Relaxed surfaces of BiGaO4 (P2/c)

Miller indices refer to the conventional cell with roughly a = 4.7 Å, b = 5.7 Å, c = 5.2 Å, beta = 90.6°. A slab's termination, or an adsorbate's site, needn't be the most stable one. Unless it was free, the lattice is the bulk crystal's, which may come from another functional.

A (001) slab (4 Bi, 4 Ga and 16 O atoms), relaxed in r2SCAN with the first 10 atoms held:
24
Lattice="4.7014 0 0 0 5.6736 0 0 0 24.6329" pbc="T T F"
O 3.402 3.38 10.46
O 3.582 0.629 10.598
Ga 2.385 1.948 11.423
Bi 0.034 4.62 11.423
O 1.188 0.629 12.247
O 1.368 3.38 12.386
O 3.471 2.294 13.037
O 3.651 5.044 13.176
Bi 0.103 1.054 14.001
Ga 2.454 3.726 14.001
O 1.59 1.101 6.929
O 2.472 1.945 7.231
O 3.375 4.742 7.941
Bi 4.41 0.832 8.639
Ga 2.267 3.815 9.027
O 1.018 5.083 9.608
O 1.366 2.294 9.671
O 1.362 5.133 14.783
O 1.429 2.354 14.912
O 3.972 0.784 15.835
O 2.986 3.67 16.324
Ga 2.596 1.873 16.383
Bi 1.011 4.737 16.827
O 1.762 0.836 17.578

A (111) slab (8 Bi, 8 Ga and 32 O atoms), relaxed in r2SCAN:
48
Lattice="6.8855 0 0 3.1161 6.677 0 0 0 27.1389" pbc="T T F"
O 3.372 5.715 7.43
O 4.462 4.934 7.811
O 1.803 2.192 8.245
O 3.943 0.121 8.66
Bi 3.797 2.545 8.731
O 6.036 1.738 8.823
Ga 5.633 5.76 9.098
Bi 9.106 6.355 9.205
Ga 7.475 2.821 9.432
O 2.116 4.337 9.895
O 4.252 6.609 9.921
O 6.204 4.23 10.016
O 3.83 2.438 10.866
O 7.904 2.402 11.232
O 5.793 0.272 11.314
Ga 2.522 3.647 11.723
O 6.116 6.542 11.879
Bi 0.934 0.443 11.965
O 3.949 4.922 12.148
Bi 5.996 4.356 12.229
Ga 4.392 1.21 12.279
O 8.008 4.573 12.793
O 5.754 2.462 13.026
O 2.967 2.323 13.155
O 0.803 0.641 13.984
O 4.901 0.503 14.113
O 5.763 5.069 14.345
Ga 6.263 1.755 14.86
Bi 7.775 5.286 14.91
O 2.937 4.72 14.991
Bi 2.836 2.522 15.173
O 7.655 3.1 15.26
Ga 4.363 5.994 15.415
O 4.862 2.693 15.825
O 2.751 0.562 15.907
O 6.825 0.526 16.273
O 7.567 5.412 17.123
O 2.634 3.033 17.218
O 4.77 5.305 17.244
Ga 3.18 0.143 17.707
Bi 4.664 3.287 17.934
Ga 8.138 3.881 18.041
O 4.619 1.227 18.315
Bi 6.858 0.42 18.408
O 6.712 2.844 18.479
O 1.966 0.773 18.894
O 2.424 4.708 19.328
O 3.514 3.927 19.709
